Relaxed structures: Pm-3m ZrRu(100) on Pnma TiSi(210)

9 cells of ZrRu(100) on 2 of TiSi(210), with [001] along [1-20]; the film is strained by +2.2% and −0.2% in the plane and −0.3% along its normal. The learned potential PET-MAD placed the film on the substrate, for up to three pairs of terminations. DFT then relaxed up to 6 Å on each side of the interface, with the rest of the substrate held and the rest of the film rigid, and the same atoms of each slab alone.

The interface (36 Ru, 40 Si, 40 Ti and 36 Zr atoms), relaxed in r2SCAN+rVV10:
152
Lattice="0 9.7399 0 -9.9762 0 0 0 0 38.4" pbc="T T F"
Si -9.239 1.668 7.472
Si -4.251 1.668 7.472
Si -8.221 6.538 7.472
Si -3.233 6.538 7.472
Ti -8.096 4.033 7.912
Ti -3.108 4.033 7.912
Ti -9.363 8.901 7.91
Ti -4.375 8.901 7.91
Si -5.653 3.433 8.185
Si -0.665 3.433 8.185
Si -6.817 8.303 8.184
Si -1.829 8.303 8.184
Ti -6.835 1.139 8.329
Ti -1.847 1.139 8.329
Ti -5.636 6.01 8.331
Ti -0.648 6.01 8.331
Ti -9.322 1.777 10.141
Ti -4.334 1.777 10.141
Si -9.316 4.338 10.055
Si -4.328 4.338 10.055
Ti -8.137 6.647 10.141
Ti -3.149 6.647 10.141
Si -8.144 9.208 10.053
Si -3.156 9.208 10.053
Ti -6.868 3.752 10.651
Ti -1.88 3.752 10.651
Ti -5.604 8.623 10.652
Ti -0.616 8.623 10.652
Si -6.733 1.203 10.831
Si -1.745 1.203 10.831
Si -5.738 6.073 10.831
Si -0.75 6.073 10.831
Si -8.204 2.121 12.446
Si -3.216 2.121 12.446
Si -9.254 6.991 12.446
Si -4.266 6.991 12.446
Ti -9.337 4.425 12.592
Ti -4.349 4.425 12.592
Ti -8.121 9.295 12.592
Ti -3.133 9.295 12.592
Ti -5.627 1.549 13.084
Ti -0.639 1.549 13.084
Ti -6.843 6.419 13.084
Ti -1.855 6.419 13.084
Si -6.782 3.85 13.165
Si -0.726 8.724 13.232
Si -1.763 3.85 13.26
Si -5.708 8.728 13.262
Si -8.209 4.792 14.823
Si -9.216 9.671 14.835
Si -3.211 4.784 14.892
Si -4.26 9.691 14.914
Ti -8.072 2.245 15.049
Ti -3.089 2.238 15.049
Ti -9.354 7.103 15.015
Ti -4.335 7.126 15.015
Ti -5.63 4.247 15.317
Ti -1.839 9.11 15.546
Si -0.62 1.665 15.617
Ti -0.623 4.226 15.63
Si -6.772 6.54 15.569
Ti -6.817 9.139 15.63
Si -5.593 1.717 15.741
Si -1.8 6.534 15.664
Ti -8.106 4.913 17.327
Si -8.139 7.467 17.253
Ti -9.309 9.723 17.349
Ti -3.108 4.867 17.429
Si -3.201 7.449 17.422
Ti -4.342 0.032 17.527
Si -9.216 2.556 17.538
Si -5.63 4.319 17.693
Ti -1.77 2.046 17.756
Ti -5.634 6.792 17.773
Ti -0.549 6.831 17.838
Ti -6.798 2.048 17.951
Si -1.738 9.189 18.141
Si -0.622 4.312 18.349
Si -6.861 9.173 18.442
Si -4.113 2.473 18.566
Ru -8.587 0.957 19.622
Ru -8.522 3.94 19.609
Ru -8.73 7.544 19.607
Ru -2.305 7.436 19.749
Ru -2.481 0.895 19.843
Ru -2.489 3.937 19.767
Ru -5.508 0.919 19.885
Ru -5.506 4.003 19.935
Ru -5.491 7.726 19.909
Zr -0.53 5.745 21.048
Zr -0.54 2.57 21.074
Zr -0.523 9.034 21.115
Zr -7.171 5.798 21.153
Zr -3.897 5.776 21.244
Zr -7.189 2.513 21.387
Zr -7.225 9.03 21.373
Zr -3.861 9.023 21.412
Zr -3.909 2.522 21.5
Ru -8.876 4.172 22.841
Ru -8.885 7.385 22.837
Ru -8.903 0.907 22.884
Ru -2.17 0.903 22.924
Ru -2.194 4.166 22.892
Ru -2.175 7.384 22.869
Ru -5.554 0.891 23.013
Ru -5.554 4.173 22.981
Ru -5.539 7.373 22.956
Zr -0.55 5.769 24.436
Zr -0.548 2.533 24.452
Zr -7.217 5.775 24.475
Zr -3.868 5.775 24.502
Zr -7.216 9.014 24.545
Zr -0.551 9.014 24.459
Zr -7.218 2.534 24.55
Zr -3.865 2.528 24.591
Zr -3.865 9.01 24.557
Ru -8.865 0.903 26.124
Ru -5.54 0.903 26.124
Ru -2.214 0.903 26.124
Ru -8.865 4.149 26.124
Ru -5.54 4.149 26.124
Ru -2.214 4.149 26.124
Ru -8.865 7.396 26.124
Ru -5.54 7.396 26.124
Ru -2.214 7.396 26.124
Zr -7.198 2.529 27.724
Zr -3.872 2.529 27.724
Zr -0.547 2.529 27.724
Zr -7.198 5.775 27.724
Zr -3.872 5.775 27.724
Zr -0.547 5.775 27.724
Zr -7.198 9.022 27.724
Zr -3.872 9.022 27.724
Zr -0.547 9.022 27.724
Ru -8.866 0.901 29.422
Ru -5.54 0.901 29.422
Ru -2.215 0.901 29.422
Ru -8.866 4.148 29.422
Ru -5.54 4.148 29.422
Ru -2.215 4.148 29.422
Ru -8.866 7.394 29.422
Ru -5.54 7.394 29.422
Ru -2.215 7.394 29.422
Zr -7.201 2.53 30.932
Zr -3.876 2.53 30.932
Zr -0.55 2.53 30.932
Zr -7.201 5.777 30.932
Zr -3.876 5.777 30.932
Zr -0.55 5.777 30.932
Zr -7.201 9.024 30.932
Zr -3.876 9.024 30.932
Zr -0.55 9.024 30.932

The strained slab of Pm-3m ZrRu(100) alone (36 Ru and 36 Zr atoms), relaxed in r2SCAN+rVV10:
72
Lattice="0 9.7399 0 -9.9762 0 0 0 0 25.6" pbc="T T F"
Ru -8.878 0.878 7.334
Ru -5.57 0.885 7.333
Ru -2.233 0.877 7.325
Ru -8.886 4.12 7.334
Ru -5.558 4.116 7.335
Ru -2.236 4.135 7.336
Ru -8.894 7.37 7.332
Ru -5.557 7.366 7.328
Ru -2.229 7.356 7.335
Zr -7.223 2.501 8.628
Zr -3.896 2.499 8.62
Zr -0.573 2.499 8.618
Zr -7.223 5.746 8.616
Zr -3.899 5.746 8.625
Zr -0.57 5.745 8.628
Zr -7.222 8.992 8.619
Zr -3.897 8.993 8.613
Zr -0.572 8.993 8.619
Ru -8.886 0.876 10.339
Ru -5.559 0.875 10.338
Ru -2.235 0.876 10.338
Ru -8.885 4.123 10.34
Ru -5.56 4.123 10.34
Ru -2.235 4.122 10.34
Ru -8.885 7.37 10.339
Ru -5.56 7.37 10.338
Ru -2.235 7.37 10.339
Zr -7.223 2.5 11.88
Zr -3.897 2.5 11.877
Zr -0.572 2.5 11.877
Zr -7.223 5.747 11.876
Zr -3.897 5.747 11.878
Zr -0.572 5.747 11.88
Zr -7.223 8.993 11.876
Zr -3.897 8.993 11.874
Zr -0.572 8.993 11.876
Ru -8.885 0.877 13.515
Ru -5.56 0.877 13.515
Ru -2.235 0.877 13.515
Ru -8.885 4.123 13.515
Ru -5.56 4.123 13.515
Ru -2.235 4.123 13.515
Ru -8.885 7.37 13.515
Ru -5.56 7.37 13.515
Ru -2.235 7.37 13.515
Zr -7.218 2.503 15.115
Zr -3.893 2.503 15.115
Zr -0.567 2.503 15.115
Zr -7.218 5.75 15.115
Zr -3.893 5.75 15.115
Zr -0.567 5.75 15.115
Zr -7.218 8.996 15.115
Zr -3.893 8.996 15.115
Zr -0.567 8.996 15.115
Ru -8.886 0.875 16.813
Ru -5.561 0.875 16.813
Ru -2.235 0.875 16.813
Ru -8.886 4.122 16.813
Ru -5.561 4.122 16.813
Ru -2.235 4.122 16.813
Ru -8.886 7.369 16.813
Ru -5.561 7.369 16.813
Ru -2.235 7.369 16.813
Zr -7.222 2.504 18.323
Zr -3.896 2.504 18.323
Zr -0.571 2.504 18.323
Zr -7.222 5.751 18.323
Zr -3.896 5.751 18.323
Zr -0.571 5.751 18.323
Zr -7.222 8.998 18.323
Zr -3.896 8.998 18.323
Zr -0.571 8.998 18.323

The interface (36 Ru, 40 Si, 40 Ti and 36 Zr atoms), relaxed in r2SCAN+rVV10:
152
Lattice="0 9.7399 0 -9.9762 0 0 0 0 38.4" pbc="T T F"
Si -9.239 1.668 7.247
Si -4.251 1.668 7.247
Si -8.221 6.538 7.247
Si -3.233 6.538 7.247
Ti -8.096 4.033 7.687
Ti -3.108 4.033 7.687
Ti -9.363 8.901 7.685
Ti -4.375 8.901 7.685
Si -5.653 3.433 7.96
Si -0.665 3.433 7.96
Si -6.817 8.303 7.959
Si -1.829 8.303 7.959
Ti -6.835 1.139 8.104
Ti -1.847 1.139 8.104
Ti -5.636 6.01 8.106
Ti -0.648 6.01 8.106
Si -9.316 4.338 9.83
Si -4.328 4.338 9.83
Si -8.144 9.208 9.828
Si -3.156 9.208 9.828
Ti -9.322 1.777 9.916
Ti -4.334 1.777 9.916
Ti -8.137 6.647 9.916
Ti -3.149 6.647 9.916
Ti -6.868 3.752 10.426
Ti -1.88 3.752 10.426
Ti -5.604 8.623 10.427
Ti -0.616 8.623 10.427
Si -6.733 1.203 10.606
Si -1.745 1.203 10.606
Si -5.738 6.073 10.607
Si -0.75 6.073 10.607
Si -8.204 2.121 12.221
Si -3.216 2.121 12.221
Si -9.254 6.991 12.221
Si -4.266 6.991 12.221
Ti -9.337 4.425 12.367
Ti -4.349 4.425 12.367
Ti -8.121 9.295 12.367
Ti -3.133 9.295 12.367
Ti -5.627 1.549 12.859
Ti -0.639 1.549 12.859
Ti -6.843 6.419 12.859
Ti -1.855 6.419 12.859
Si -6.774 3.862 13.037
Si -1.763 3.852 13.011
Si -5.693 8.722 12.952
Si -0.719 8.722 13.004
Si -3.259 4.801 14.589
Si -4.262 9.665 14.61
Si -8.227 4.819 14.713
Si -9.243 9.647 14.654
Ti -3.121 2.24 14.793
Ti -8.116 2.258 14.815
Ti -9.389 7.107 14.816
Ti -4.407 7.118 14.82
Ti -6.833 9.113 15.125
Ti -1.865 9.084 15.288
Si -5.666 1.677 15.369
Si -0.679 1.658 15.4
Ti -0.681 4.237 15.36
Ti -5.654 4.262 15.364
Si -1.871 6.526 15.395
Si -6.888 6.582 15.521
Ti -4.355 0.058 17.114
Si -4.312 2.592 17.142
Ti -3.211 4.886 17.057
Ti -9.314 0.001 17.174
Si -9.343 2.616 17.197
Ti -8.172 4.931 17.336
Si -3.26 7.444 17.263
Ti -1.901 1.882 17.532
Ti -6.898 2.068 17.455
Ti -0.73 6.821 17.547
Si -6.821 9.269 17.559
Ti -5.656 6.942 17.688
Si -1.771 9.165 17.867
Si -0.989 4.266 18.108
Si -5.587 4.368 18.149
Si -8.375 7.39 18.391
Zr -3.475 2.754 19.862
Zr -3.468 5.854 19.891
Zr -0.021 2.517 19.982
Zr -0.193 9.003 20.045
Zr -3.423 9.118 20.024
Zr -6.792 9.12 20.141
Zr -6.749 2.621 20.207
Zr -6.818 5.816 20.158
Zr -0.05 5.758 20.181
Ru -1.794 0.984 21.601
Ru -5.109 7.456 21.639
Ru -8.44 0.952 21.706
Ru -5.1 0.971 21.663
Ru -8.433 4.181 21.734
Ru -5.096 4.219 21.656
Ru -1.806 4.202 21.655
Ru -8.429 7.448 21.688
Ru -1.798 7.45 21.656
Zr -3.434 2.587 23.233
Zr -3.443 5.837 23.249
Zr -6.763 2.577 23.336
Zr -0.141 2.569 23.277
Zr -6.76 5.837 23.334
Zr -0.141 5.818 23.334
Zr -6.767 9.082 23.317
Zr -3.445 9.088 23.262
Zr -0.139 9.075 23.284
Ru -8.444 0.955 24.887
Ru -5.096 0.958 24.878
Ru -1.791 0.96 24.867
Ru -8.437 4.202 24.894
Ru -5.096 4.207 24.873
Ru -1.791 4.2 24.877
Ru -8.439 7.452 24.877
Ru -5.102 7.454 24.872
Ru -1.789 7.453 24.874
Zr -6.773 2.581 26.531
Zr -3.447 2.581 26.531
Zr -0.122 2.581 26.531
Zr -6.773 5.828 26.531
Zr -3.447 5.828 26.531
Zr -0.122 5.828 26.531
Zr -6.773 9.075 26.531
Zr -3.447 9.075 26.531
Zr -0.122 9.075 26.531
Ru -8.437 0.954 28.063
Ru -5.112 0.954 28.063
Ru -1.786 0.954 28.063
Ru -8.437 4.201 28.063
Ru -5.112 4.201 28.063
Ru -1.786 4.201 28.063
Ru -8.437 7.448 28.063
Ru -5.112 7.448 28.063
Ru -1.786 7.448 28.063
Zr -6.773 2.575 29.842
Zr -3.448 2.575 29.842
Zr -0.123 2.575 29.842
Zr -6.773 5.822 29.842
Zr -3.448 5.822 29.842
Zr -0.123 5.822 29.842
Zr -6.773 9.068 29.842
Zr -3.448 9.068 29.842
Zr -0.123 9.068 29.842
Ru -8.437 0.952 31.113
Ru -5.112 0.952 31.113
Ru -1.786 0.952 31.113
Ru -8.437 4.199 31.113
Ru -5.112 4.199 31.113
Ru -1.786 4.199 31.113
Ru -8.437 7.445 31.113
Ru -5.112 7.445 31.113
Ru -1.786 7.445 31.113

The strained slab of Pm-3m ZrRu(100) alone (36 Ru and 36 Zr atoms), relaxed in r2SCAN+rVV10:
72
Lattice="0 9.7399 0 -9.9762 0 0 0 0 25.6" pbc="T T F"
Zr -6.701 5.828 7.345
Zr -3.377 5.833 7.346
Zr -0.049 5.831 7.346
Zr -6.699 9.06 7.339
Zr -3.377 9.062 7.34
Zr -0.05 9.062 7.341
Zr -6.699 2.569 7.354
Zr -3.373 2.572 7.357
Zr -0.046 2.571 7.356
Ru -8.359 0.953 8.828
Ru -5.033 0.954 8.829
Ru -1.708 0.953 8.828
Ru -8.365 4.198 8.828
Ru -5.039 4.197 8.83
Ru -1.716 4.197 8.829
Ru -8.367 7.444 8.831
Ru -5.04 7.445 8.827
Ru -1.713 7.444 8.829
Zr -6.7 2.576 10.526
Zr -3.375 2.576 10.528
Zr -0.05 2.575 10.527
Zr -6.702 5.822 10.523
Zr -3.377 5.821 10.523
Zr -0.051 5.822 10.524
Zr -6.7 9.069 10.522
Zr -3.374 9.069 10.522
Zr -0.049 9.069 10.523
Ru -8.364 0.952 12.09
Ru -5.039 0.951 12.09
Ru -1.713 0.951 12.09
Ru -8.365 4.199 12.09
Ru -5.039 4.199 12.091
Ru -1.714 4.199 12.091
Ru -8.364 7.445 12.091
Ru -5.039 7.445 12.09
Ru -1.714 7.445 12.09
Zr -6.702 2.576 13.747
Zr -3.377 2.576 13.747
Zr -0.051 2.576 13.747
Zr -6.702 5.823 13.747
Zr -3.377 5.823 13.747
Zr -0.051 5.823 13.747
Zr -6.702 9.07 13.747
Zr -3.377 9.07 13.747
Zr -0.051 9.07 13.747
Ru -8.367 0.949 15.278
Ru -5.041 0.949 15.278
Ru -1.716 0.949 15.278
Ru -8.367 4.196 15.278
Ru -5.041 4.196 15.278
Ru -1.716 4.196 15.278
Ru -8.367 7.443 15.278
Ru -5.041 7.443 15.278
Ru -1.716 7.443 15.278
Zr -6.703 2.57 17.058
Zr -3.378 2.57 17.058
Zr -0.052 2.57 17.058
Zr -6.703 5.817 17.058
Zr -3.378 5.817 17.058
Zr -0.052 5.817 17.058
Zr -6.703 9.063 17.058
Zr -3.378 9.063 17.058
Zr -0.052 9.063 17.058
Ru -8.367 0.947 18.328
Ru -5.041 0.947 18.328
Ru -1.716 0.947 18.328
Ru -8.367 4.194 18.328
Ru -5.041 4.194 18.328
Ru -1.716 4.194 18.328
Ru -8.367 7.44 18.328
Ru -5.041 7.44 18.328
Ru -1.716 7.44 18.328
